Relaxed structures from a DFT study of these cases:
- Sn on Ga's site near the interface of amorphous HfO2 on amorphous InGa3Zn2O8
- Sn on Ga's site with added H near the interface of amorphous HfO2 on amorphous InGa3Zn2O8

They can include metastable forms and reference structures, such as a clean host or a free molecule. Learned potentials proposed many of the starting structures, and made any amorphous part.

A periodic cell (Ga29Hf40In10O160SnZn20, charge +1), relaxed in HSE06:
260
Lattice="11 0 0 0 11 0 0 0 25.96" pbc="T T T"
O 6.276 8.419 0.012
Ga 0.859 4.885 0.16
O 0.63 1.363 0.385
Ga 1.801 9.384 0.553
O 4.288 0.003 0.659
O 4.508 5.778 0.72
O 0.513 8.093 0.829
O 10.268 5.875 0.936
O 3.437 8.481 0.905
Zn 4.754 1.909 0.971
In 9.759 2.443 1.103
O 7.714 9.979 1.311
Zn 7.292 0.865 1.71
O 1.821 5.52 1.655
O 7.187 5.874 1.703
Zn 7.077 7.985 1.783
In 9.774 9.822 1.856
O 1.018 10.38 1.948
Zn 5.693 4.601 2.029
Ga 1.4 1.294 2.135
O 6.21 2.634 2.124
Ga 4.492 9.779 2.085
O 3.145 2.031 2.174
Ga 0.512 6.786 2.257
O 0.589 3.021 2.416
In 3.465 6.77 2.436
O 9.021 7.797 2.365
O 9.336 0.875 2.499
O 8.925 3.752 2.535
Ga 8.907 5.64 2.52
Zn 2.598 3.849 2.679
O 5.216 8.08 2.854
O 5.782 0.05 2.982
O 1.726 7.854 3.145
O 4.229 4.891 3.336
O 10.605 5.803 3.546
O 3.332 10.179 3.463
Zn 7.531 2.963 3.561
Zn 4.068 1.017 3.676
Ga 1.504 9.658 3.727
Ga 0.156 4.075 3.898
O 10.294 9.635 4.01
O 1.16 0.742 4.084
O 8.206 6.037 4.303
In 10.081 0.798 4.529
In 9.056 7.94 4.519
Ga 6.75 10.618 4.458
O 1.896 4.287 4.568
Ga 5.459 7.834 4.696
O 7.095 8.854 4.683
O 3.509 6.869 4.853
O 8.049 0.86 5.022
O 10.259 2.967 5.066
O 6.661 3.556 5.104
Ga 3.499 5.013 5.123
O 3.717 1.961 5.254
Ga 7.267 5.182 5.584
O 1.603 9.274 5.582
O 5.925 6.409 5.722
O 5.842 0.195 5.961
In 1.936 1.244 5.977
Zn 5.138 2.844 6.147
Ga 2.776 8.006 6.069
O 4.58 8.659 6.328
O 9.722 7.871 6.496
O 10.827 0.333 6.603
Zn 10.985 9.322 6.663
Ga 7.402 0.971 6.798
Ga 10.502 3.374 6.835
O 4.113 4.466 6.793
Ga 4.733 10.335 7.113
O 1.162 2.68 7.278
O 10.547 5.128 7.347
O 7.976 5.182 7.315
Zn 5.681 7.236 7.4
O 3.017 10.968 7.355
O 6.385 2.281 7.579
O 9.198 2.35 7.691
Ga 9.142 6.604 7.7
O 2.093 7.37 7.658
O 8.328 10.727 7.857
Zn 1.119 5.748 8.019
Ga 9.919 0.644 8.239
O 7.389 7.632 8.295
O 5.801 10.409 8.59
In 7.746 3.576 8.7
Ga 4.29 4.565 8.691
O 0.396 9.738 8.662
O 4.556 6.584 8.841
Ga 2.204 10.193 8.825
Zn 1.943 2.356 8.929
Ga 7.435 9.394 8.932
Zn 5.528 1.476 9.221
O 3.872 2.771 9.158
O 10.136 6.936 9.341
O 2.443 5.321 9.436
Ga 2.88 7.319 9.404
O 6.05 4.585 9.531
O 3.524 9.094 9.484
O 2.073 0.571 9.972
O 9.934 0.92 10.092
O 7.246 2.011 10.101
Ga 10.719 8.702 10.055
In 6.249 6.604 10.163
O 8.906 9.294 10.243
O 6.37 8.817 10.529
O 8.891 4.19 10.601
O 1.406 7.769 10.556
O 1.264 2.817 10.697
Ga 4.798 9.829 10.711
O 4.919 0.64 10.864
Zn 0.577 0.382 11.131
Ga 8.317 0.844 11.05
Ga 1.937 4.503 11.056
Sn 9.666 6.007 11.08
In 3.35 1.866 11.264
O 7.953 6.842 11.284
Zn 7.251 3.419 11.579
O 0.263 4.979 11.579
O 3.536 3.925 11.709
O 5.014 6.622 11.836
Ga 7.856 8.774 11.79
O 0.128 9.528 11.885
In 10.3 2.998 12.035
O 7.65 10.627 12.271
Ga 1.185 7.958 12.44
O 4.345 9.242 12.376
O 8.334 2.022 12.532
Ga 4.653 5.036 12.559
O 10.471 7.031 12.73
O 10.957 1.175 12.791
O 2.761 0.847 12.945
O 6.164 4.068 12.92
O 2.174 6.362 12.948
Zn 5.597 7.988 13.183
O 1.27 3.537 13.416
O 7.518 8.146 13.491
Zn 10.321 10.389 13.469
O 9.712 4.237 13.657
Zn 3.391 10.129 13.679
Hf 0.438 5.367 13.789
Hf 7.346 0.802 14.107
O 1.901 8.577 14.149
Hf 1.495 1.749 14.19
O 4.359 5.253 14.418
O 5.647 2.029 14.739
Zn 8.423 6.886 14.661
O 8.883 10.698 14.747
Hf 3.146 6.912 14.77
Hf 5.856 4.031 15
O 4.856 7.975 14.984
O 0.506 10.911 15.101
O 8.36 2.166 15.332
O 7.495 5.111 15.3
O 6.056 10.619 15.267
O 1.708 5.571 15.409
O 10.167 5.948 15.433
O 3.225 10.551 15.544
O 2.898 2.328 15.56
O 0.13 2.366 15.664
Hf 9.278 4.027 15.739
Hf 9.85 0.888 16.123
Hf 4.558 0.959 16.147
Hf 1.477 9.485 16.203
O 7.804 7.699 16.342
Hf 6.109 8.882 16.46
O 2.585 7.682 16.633
O 10.903 8.116 16.712
O 5.559 4.069 16.988
O 10.969 4.196 17.086
Hf 0.68 6.246 17.064
Hf 1.79 3.058 17.156
O 10.126 10.422 17.504
O 5.931 1.276 17.602
O 8.464 4.418 17.573
O 5.387 7.26 17.59
Hf 6.859 5.757 17.806
Hf 9.099 8.526 17.779
O 7.475 9.769 17.847
O 9.457 1.898 17.885
O 3.499 1.991 17.924
O 4.898 9.807 17.883
O 2.149 10.106 17.919
O 2.179 4.877 18.036
O 1.017 1.781 18.473
Hf 3.616 8.16 18.459
Hf 5.297 2.938 18.765
O 8.205 6.925 18.788
Hf 10.003 3.72 18.893
O 10.727 5.839 18.896
O 1.616 7.584 19.014
Hf 6.395 0.014 19.214
Hf 10.063 0.477 19.25
Hf 2.674 0.558 19.319
O 6.046 4.892 19.387
O 10.106 8.508 19.558
O 3.783 6.537 19.7
O 6.905 2.176 19.786
Hf 1.748 5.687 19.925
O 4.63 0.973 19.985
O 3.256 9.494 20.101
O 8.347 10.858 20.105
O 8.792 4.58 20.216
O 0.768 10.861 20.18
O 0.686 3.944 20.283
O 9.857 2.139 20.445
O 4.24 3.489 20.426
Hf 9.448 6.544 20.467
Hf 0.932 8.839 20.541
O 6.14 9.795 20.916
O 2.361 1.689 21.097
Hf 4.719 5.382 21.166
Hf 7.59 3.31 21.307
O 0.391 6.845 21.281
O 8.078 7.743 21.362
Hf 0.547 2.343 21.526
O 2.627 5.61 21.744
Hf 8.09 9.684 21.812
Hf 4.37 9.096 21.865
O 10.271 9.534 21.935
Hf 4.215 2.054 21.985
O 6.614 4.954 21.967
O 5.288 7.229 22.013
O 2.281 8.475 22.137
O 4.228 0.011 22.521
O 6.225 2.185 22.509
O 9.107 5.713 22.455
O 8.693 2.842 22.935
O 4.229 4.007 22.887
Hf 7.218 6.721 22.944
O 0.463 3.508 23.125
Hf 1.63 6.806 23.072
O 0.429 0.973 23.224
O 7.163 8.763 23.48
O 8.666 10.79 23.499
Hf 10.66 10.194 23.75
Hf 9.649 4.406 23.869
O 3.158 1.748 24.016
O 0.329 8.247 23.965
O 4.263 8.966 24.011
Hf 7.098 2.24 24.417
O 3.099 6.395 24.399
O 0.3 5.827 24.497
O 5.784 6.003 24.461
Hf 3.921 10.902 24.557
O 6.077 0.351 24.703
Hf 1.264 2.211 24.665
O 8.47 6.646 24.713
Hf 4.133 4.519 24.765
O 8.012 3.983 25.031
O 1.921 10.335 24.966
Hf 7.493 9.977 25.145
Hf 4.625 7.496 25.348
O 5.409 3.044 25.401
Hf 10.19 7.397 25.388
O 10.666 3.525 25.531
O 2.32 3.859 25.452
O 9.599 9.444 25.504
Zn 7.214 5.544 25.793
O 8.213 1.345 25.903

A periodic cell (Ga29Hf40In10O160SnZn20, net moment 1 μB), relaxed in HSE06:
260
Lattice="11 0 0 0 11 0 0 0 25.96" pbc="T T T"
O 6.301 8.401 -0.001
Ga 0.859 4.88 0.169
O 0.632 1.358 0.373
Ga 1.81 9.366 0.546
O 4.291 0.001 0.649
O 4.515 5.773 0.706
O 0.575 8.028 0.781
O 10.264 5.859 0.937
O 3.455 8.478 0.897
Zn 4.759 1.908 0.98
In 9.75 2.445 1.099
O 7.699 9.983 1.31
Zn 7.286 0.87 1.712
O 1.827 5.508 1.66
O 7.189 5.873 1.703
Zn 7.084 7.982 1.79
In 9.762 9.834 1.859
O 1.002 10.359 1.922
Ga 1.393 1.288 2.128
O 6.222 2.619 2.129
Zn 5.726 4.583 2.078
Ga 4.498 9.778 2.082
O 3.141 2.028 2.162
Ga 0.511 6.775 2.255
O 9.043 7.805 2.339
O 0.583 3.021 2.402
In 3.469 6.768 2.437
O 9.334 0.877 2.487
O 8.902 3.732 2.534
Ga 8.904 5.615 2.525
Zn 2.608 3.844 2.679
O 5.223 8.079 2.845
O 5.768 0.046 2.984
O 1.718 7.852 3.134
O 4.235 4.896 3.332
O 3.318 10.175 3.44
O 10.601 5.791 3.541
Zn 7.566 2.877 3.611
Zn 4.054 1.009 3.675
Ga 1.492 9.655 3.717
Ga 0.168 4.067 3.899
O 10.296 9.64 4
O 1.162 0.741 4.056
O 8.194 6.047 4.285
In 10.085 0.797 4.527
In 9.062 7.941 4.509
Ga 6.749 10.637 4.463
O 1.907 4.287 4.556
Ga 5.467 7.853 4.692
O 7.106 8.87 4.661
O 3.502 6.878 4.845
O 8.031 0.932 4.974
O 10.253 2.968 5.056
O 6.628 3.573 5.079
Ga 3.504 5.024 5.124
O 3.711 1.948 5.253
Ga 7.255 5.187 5.568
O 1.605 9.284 5.573
O 5.92 6.422 5.712
O 5.872 0.205 5.98
In 1.928 1.225 5.978
Zn 5.127 2.845 6.144
Ga 2.782 8.02 6.07
O 4.587 8.675 6.318
O 9.728 7.867 6.483
O 10.823 0.329 6.583
Zn 10.988 9.317 6.662
Ga 7.442 1.025 6.793
Ga 10.489 3.366 6.832
O 4.107 4.469 6.793
Ga 4.747 10.349 7.119
O 1.15 2.674 7.272
O 10.534 5.122 7.343
O 7.959 5.188 7.299
Zn 5.683 7.241 7.399
O 3.024 10.968 7.362
O 6.373 2.299 7.578
O 9.165 2.325 7.657
Ga 9.134 6.605 7.692
O 2.089 7.385 7.658
O 8.327 10.729 7.84
Zn 1.114 5.754 7.996
Ga 9.928 0.626 8.243
O 7.389 7.64 8.295
O 5.79 10.411 8.616
In 7.74 3.59 8.695
Ga 4.286 4.565 8.693
O 0.386 9.763 8.664
O 4.555 6.586 8.839
Ga 2.207 10.195 8.83
Zn 1.933 2.345 8.925
Ga 7.436 9.404 8.93
Zn 5.524 1.476 9.218
O 3.862 2.769 9.164
O 10.139 6.945 9.329
O 2.437 5.323 9.424
Ga 2.876 7.32 9.408
O 3.521 9.093 9.5
O 6.043 4.583 9.557
O 2.078 0.568 9.989
O 9.924 0.938 10.101
O 7.242 2.015 10.095
Ga 10.717 8.707 10.051
In 6.248 6.61 10.166
O 8.906 9.306 10.248
O 6.373 8.817 10.54
O 8.897 4.19 10.614
O 1.399 7.774 10.565
O 1.244 2.813 10.694
Ga 4.804 9.836 10.71
O 4.933 0.648 10.882
Ga 1.927 4.495 11.03
Zn 0.564 0.392 11.132
Ga 8.3 0.845 11.052
Sn 9.674 6.02 11.071
In 3.354 1.866 11.262
O 7.953 6.845 11.294
Zn 7.225 3.426 11.56
O 0.271 4.989 11.592
O 3.521 3.929 11.711
O 5.01 6.63 11.845
Ga 7.86 8.774 11.794
O 0.129 9.54 11.901
In 10.277 3.004 12.012
O 7.656 10.626 12.287
Ga 1.178 7.97 12.449
O 4.353 9.256 12.384
O 8.302 2.027 12.54
Ga 4.639 5.043 12.557
O 10.946 1.193 12.802
O 10.471 7.035 12.752
O 6.154 4.075 12.92
O 2.763 0.858 12.957
O 2.178 6.385 12.969
Zn 5.6 7.996 13.183
O 1.289 3.552 13.429
O 7.518 8.152 13.502
Zn 10.312 10.397 13.47
O 9.728 4.224 13.672
Zn 3.388 10.139 13.679
Hf 0.444 5.371 13.79
Hf 7.348 0.808 14.107
Hf 1.487 1.764 14.182
O 1.906 8.592 14.167
O 4.358 5.257 14.425
O 5.649 2.034 14.739
Zn 8.435 6.895 14.656
Hf 3.15 6.918 14.776
O 8.881 10.701 14.759
Hf 5.859 4.038 14.992
O 4.861 7.979 14.991
O 0.504 10.914 15.112
O 8.364 2.169 15.341
O 7.498 5.116 15.304
O 6.054 10.625 15.28
O 1.712 5.576 15.417
O 10.17 5.953 15.442
O 2.896 2.326 15.566
O 3.237 10.551 15.553
O 0.134 2.366 15.676
Hf 9.284 4.029 15.735
Hf 9.851 0.889 16.129
Hf 4.557 0.969 16.143
Hf 1.485 9.491 16.199
O 7.808 7.704 16.343
Hf 6.111 8.884 16.462
O 2.588 7.683 16.643
O 10.907 8.123 16.717
O 5.562 4.064 16.987
O 10.97 4.199 17.09
Hf 0.681 6.25 17.062
Hf 1.788 3.058 17.157
O 10.121 10.425 17.514
O 5.925 1.271 17.609
O 8.466 4.416 17.574
O 5.388 7.254 17.589
Hf 6.861 5.754 17.801
Hf 9.101 8.527 17.781
O 9.456 1.896 17.895
O 3.498 1.996 17.931
O 4.908 9.794 17.906
O 7.477 9.77 17.854
O 2.156 10.111 17.921
O 2.18 4.877 18.04
O 1.014 1.782 18.478
Hf 3.619 8.158 18.462
Hf 5.298 2.938 18.766
O 8.207 6.924 18.784
Hf 10.002 3.719 18.891
O 10.728 5.84 18.896
O 1.617 7.585 19.019
Hf 6.392 0.009 19.22
Hf 10.062 0.477 19.258
Hf 2.672 0.56 19.322
O 6.042 4.893 19.383
O 10.107 8.508 19.561
O 3.784 6.537 19.706
O 6.904 2.174 19.787
Hf 1.747 5.687 19.925
O 4.627 0.97 19.989
O 3.251 9.49 20.108
O 8.347 10.858 20.113
O 8.786 4.577 20.206
O 0.77 10.859 20.181
O 0.681 3.946 20.283
O 4.242 3.487 20.428
O 9.85 2.141 20.456
Hf 9.45 6.54 20.462
Hf 0.936 8.838 20.545
O 6.143 9.795 20.93
O 2.356 1.696 21.099
Hf 4.719 5.378 21.17
Hf 7.598 3.304 21.308
O 0.393 6.844 21.28
O 8.079 7.739 21.356
Hf 0.542 2.352 21.532
O 2.625 5.604 21.744
Hf 8.099 9.679 21.817
Hf 4.369 9.092 21.868
O 10.277 9.539 21.934
Hf 4.213 2.054 21.989
O 6.616 4.947 21.963
O 5.295 7.226 22.012
O 2.281 8.47 22.145
O 9.111 5.702 22.434
O 4.217 0.008 22.517
O 6.225 2.179 22.503
O 8.686 2.851 22.948
O 4.232 4.007 22.891
Hf 7.227 6.71 22.939
O 0.452 3.516 23.126
Hf 1.628 6.798 23.076
O 0.429 0.973 23.222
O 7.201 8.744 23.492
O 8.677 10.786 23.502
Hf 10.669 10.189 23.756
Hf 9.631 4.426 23.891
O 0.307 8.233 23.949
O 3.153 1.745 24.013
O 4.279 8.965 24.008
Hf 7.096 2.228 24.415
O 3.11 6.398 24.39
O 0.305 5.822 24.501
O 5.795 5.996 24.452
Hf 3.916 10.898 24.555
O 6.073 0.339 24.683
Hf 1.259 2.219 24.662
O 8.498 6.565 24.696
Hf 4.137 4.517 24.776
O 1.917 10.312 24.95
O 8.011 3.955 25.062
Hf 7.497 9.985 25.153
Hf 4.638 7.49 25.349
O 5.406 3.031 25.394
O 2.32 3.861 25.447
Hf 10.19 7.391 25.395
O 10.665 3.521 25.529
O 9.607 9.431 25.514
Zn 7.201 5.525 25.8
O 8.211 1.313 25.884

A periodic cell (Ga29HHf40In10O160SnZn20, charge +2), relaxed in r2SCAN:
261
Lattice="11 0 0 0 11 0 0 0 25.96" pbc="T T T"
O 6.306 8.371 -0.002
Ga 0.871 4.911 0.144
O 0.626 1.44 0.499
Ga 1.821 9.401 0.561
O 4.379 10.942 0.643
O 4.533 5.737 0.756
O 0.49 8.137 0.837
Zn 4.844 1.847 0.928
O 10.285 5.876 0.935
O 3.44 8.457 0.904
In 9.709 2.419 1.047
O 7.728 9.938 1.328
O 1.845 5.607 1.606
Zn 7.31 0.822 1.738
O 7.217 5.841 1.718
Zn 7.122 7.95 1.774
In 9.808 9.803 1.868
Zn 5.711 4.565 2.026
O 1.05 10.393 1.96
O 3.224 1.97 2.094
O 6.239 2.625 2.109
Ga 4.544 9.771 2.097
Ga 1.44 1.323 2.206
Zn 2.697 3.855 2.258
Ga 0.5 6.822 2.259
In 3.479 6.8 2.447
O 9.067 7.771 2.373
O 9.36 0.869 2.497
O 8.957 3.697 2.514
Ga 8.951 5.577 2.531
O 0.863 3.151 2.624
O 5.292 8.084 2.815
O 5.817 0.062 3.001
O 1.714 7.867 3.183
O 4.113 4.77 3.304
O 3.374 10.178 3.473
Zn 7.574 2.908 3.557
O 10.647 5.802 3.562
Zn 4.103 1.038 3.672
Ga 1.523 9.68 3.727
O 10.317 9.632 4.043
O 1.179 0.74 4.087
Ga 0.347 4.17 4.086
O 8.237 5.984 4.303
In 10.1 0.813 4.538
In 9.093 7.902 4.525
Ga 6.779 10.623 4.487
O 3.64 6.89 4.733
Ga 5.523 7.825 4.668
O 7.141 8.857 4.715
O 8.066 0.901 5.015
O 10.321 2.998 5.103
O 6.639 3.507 5.065
Ga 3.603 5.004 5.104
O 3.644 2.056 5.19
O 1.76 4.738 5.237
Ga 7.279 5.117 5.567
O 1.663 9.324 5.589
O 5.956 6.369 5.689
O 5.84 0.255 5.954
In 1.935 1.209 6.007
Ga 2.828 8.001 5.956
Zn 5.141 2.763 6.132
O 4.62 8.65 6.29
O 9.773 7.796 6.507
O 10.863 0.297 6.603
Zn 0.019 9.262 6.632
Ga 7.468 1.019 6.814
O 4.186 4.436 6.781
Ga 10.439 3.342 6.907
Zn 1.459 5.37 7.097
Ga 4.753 10.322 7.083
O 1.151 2.684 7.301
O 8.004 5.081 7.289
O 2.098 7.204 7.446
Zn 5.686 7.199 7.367
O 3.049 10.986 7.376
O 10.602 5.082 7.496
O 6.362 2.267 7.6
O 9.138 2.243 7.671
Ga 9.174 6.495 7.671
O 8.334 10.666 7.817
Ga 9.946 0.532 8.249
O 7.413 7.558 8.268
O 0.379 9.677 8.645
O 5.797 10.342 8.573
Ga 4.287 4.514 8.675
In 7.734 3.539 8.751
O 4.55 6.55 8.781
Ga 2.197 10.149 8.805
Zn 1.913 2.251 8.934
Ga 7.436 9.338 8.887
Zn 5.528 1.389 9.202
O 3.849 2.713 9.182
O 2.451 5.223 9.236
Ga 2.782 7.194 9.23
H 10.893 6.343 9.288
O 10.061 6.821 9.45
O 3.478 8.984 9.403
O 6.015 4.527 9.564
O 2.083 0.514 9.98
O 9.965 0.856 10.093
O 7.226 1.933 10.117
In 6.23 6.571 10.116
Ga 10.707 8.669 10.094
O 8.902 9.249 10.202
O 1.366 7.669 10.493
O 6.362 8.785 10.504
O 8.845 4.098 10.611
O 1.164 2.756 10.686
Ga 4.746 9.74 10.653
O 4.913 0.552 10.833
Ga 1.863 4.463 10.805
Ga 8.348 0.804 11.037
Zn 0.614 0.348 11.168
In 3.395 1.858 11.244
O 7.934 6.848 11.238
Zn 7.21 3.341 11.607
O 0.341 5.022 11.591
Sn 9.482 5.778 11.567
O 3.347 3.923 11.753
O 5.008 6.592 11.802
Ga 7.843 8.749 11.755
O 0.132 9.484 11.854
In 10.362 2.921 12.092
O 4.303 9.166 12.336
O 7.736 10.59 12.295
Ga 1.195 7.937 12.421
O 8.372 1.989 12.543
Ga 4.564 5.016 12.498
O -0.001 1.079 12.848
O 2.829 0.837 12.917
O 6.048 3.991 12.889
O 10.479 7.079 12.854
O 2.169 6.378 12.986
Zn 5.591 7.932 13.148
O 9.498 4.56 13.308
Zn 10.22 10.307 13.438
O 7.51 8.133 13.472
O 0.92 3.376 13.713
Zn 3.436 10.095 13.668
Hf 0.527 5.337 13.795
Hf 7.403 0.807 14.107
O 1.937 8.599 14.148
Hf 1.588 1.519 14.312
O 4.312 5.309 14.361
Zn 8.55 7.013 14.632
O 5.785 2.042 14.773
Hf 3.151 6.97 14.777
O 8.828 10.65 14.834
Hf 5.726 4.049 14.992
O 4.862 8.034 14.96
O 0.395 10.725 15
O 6.006 10.617 15.218
O 8.594 2.216 15.256
O 7.368 5.146 15.315
O 1.745 5.58 15.42
O 10.159 5.935 15.375
O 3.045 10.774 15.449
O 3.083 2.483 15.477
Hf 9.117 4.155 15.726
O 0.556 1.914 16.046
Hf 4.581 0.993 16.12
Hf 9.894 0.835 16.175
Hf 1.424 9.468 16.22
O 7.835 7.711 16.31
Hf 6.131 8.902 16.423
O 2.596 7.725 16.638
O 10.886 8.072 16.706
O 10.939 4.114 16.939
O 5.499 4.056 16.991
Hf 0.664 6.195 17.044
Hf 1.879 3.029 17.161
O 5.96 1.28 17.59
O 8.44 4.39 17.55
O 5.392 7.268 17.559
O 10.185 10.386 17.553
Hf 6.817 5.765 17.785
Hf 9.099 8.511 17.786
O 4.888 9.823 17.816
O 7.488 9.778 17.838
O 9.471 1.847 17.924
O 3.51 1.921 17.892
O 2.135 10.154 17.903
O 2.14 4.883 18.038
Hf 3.622 8.178 18.453
O 1.061 1.943 18.684
Hf 5.309 2.928 18.771
O 10.719 5.793 18.843
O 8.19 6.9 18.766
Hf 10.086 3.672 18.864
O 1.616 7.592 19.015
Hf 6.398 0.014 19.206
Hf 10.05 0.458 19.314
Hf 2.661 0.572 19.341
O 6.031 4.895 19.37
O 10.099 8.463 19.563
O 3.801 6.546 19.687
O 6.922 2.166 19.778
Hf 1.76 5.698 19.929
O 4.639 0.974 19.983
O 8.805 4.535 20.138
O 3.27 9.497 20.092
O 8.329 10.843 20.121
O 0.772 10.839 20.196
O 4.211 3.478 20.403
O 0.653 4.005 20.366
Hf 9.448 6.492 20.446
O 9.843 2.134 20.495
Hf 0.926 8.819 20.543
O 6.128 9.754 20.891
Hf 4.741 5.366 21.146
O 2.373 1.658 21.167
Hf 7.673 3.269 21.295
O 0.39 6.825 21.277
O 8.08 7.693 21.352
Hf 0.57 2.364 21.548
O 2.655 5.611 21.74
Hf 8.065 9.641 21.811
O 6.643 4.91 21.938
Hf 4.369 9.071 21.862
O 10.247 9.515 21.921
Hf 4.241 2.043 21.985
O 5.298 7.197 22.028
O 2.289 8.464 22.13
O 9.123 5.642 22.414
O 6.261 2.158 22.483
O 4.243 10.989 22.517
O 4.254 3.994 22.875
Hf 7.23 6.667 22.936
O 8.737 2.812 22.961
Hf 1.652 6.79 23.072
O 0.527 3.499 23.175
O 0.41 0.973 23.262
O 7.178 8.714 23.487
O 8.634 10.791 23.475
Hf 10.626 10.19 23.729
Hf 9.665 4.399 23.888
O 3.193 1.758 24.037
O 0.355 8.256 23.967
O 4.254 8.938 24.022
Hf 7.138 2.189 24.386
O 3.113 6.352 24.407
O 0.318 5.83 24.487
O 5.804 5.951 24.475
Hf 3.945 10.889 24.552
O 6.083 0.329 24.663
Hf 1.294 2.171 24.708
O 8.511 6.549 24.687
Hf 4.163 4.473 24.76
O 1.928 10.411 25.004
O 8.058 3.915 25.084
Hf 7.488 9.955 25.152
O 5.456 3.01 25.374
Hf 10.195 7.398 25.377
Hf 4.637 7.465 25.352
O 10.697 3.527 25.545
O 9.576 9.425 25.47
O 2.361 3.828 25.554
Zn 7.232 5.487 25.809
O 8.214 1.254 25.892
